VSbS3 (P3m1)

This crystal was built from MoSbS3 (P3m1; itself a randomly generated crystal) by replacing Mo by V.

rev-vdW-DF2: plane-wave DFT (VASP), gave the structure

Computing times, on virtual CPUs of a shared server
Method | k-points | One run
rev-vdW-DF2 (VASP) | 11×11×5 | 4.9 min on 2 CPUs
One run is the wall time to compute the 5-atom cell from scratch, at fixed geometry with those k-points, plus any analysis of its bands, orbitals and charges, which differs between methods.

The density of states is a broadened average over interpolated bands, and can be 20% or more from the value at the Fermi level itself. The formation energy's elemental references include the S8 molecule. Bulk VSbS3 was computed with parallel spins. At its relaxed geometry under rev-vdW-DF2, one antiparallel start ends about 165 meV per magnetic atom higher, and no other order was tried.

The crystal is trigonal (P3m1). Its primitive cell in POSCAR format:
VSbS3
1.0
3.8193 0 0
-1.9097 3.3076 0
0 0 9.1226
S V Sb
3 1 1
Direct
0.6667 0.3333 0.0167
0 0 0.3666
0.3333 0.6667 0.6941
0 0 0.6102
0.3333 0.6667 0.18

Property | rev-vdW-DF2
Formation energy (eV/atom) | −0.517
Spin moment per atom (μB) | 0.40
Volume per atom (Å³) | 23.05
Density of states at E_F (states/eV per atom) | 0.29

It has no band gap in rev-vdW-DF2, and the states at the Fermi level are mainly V d.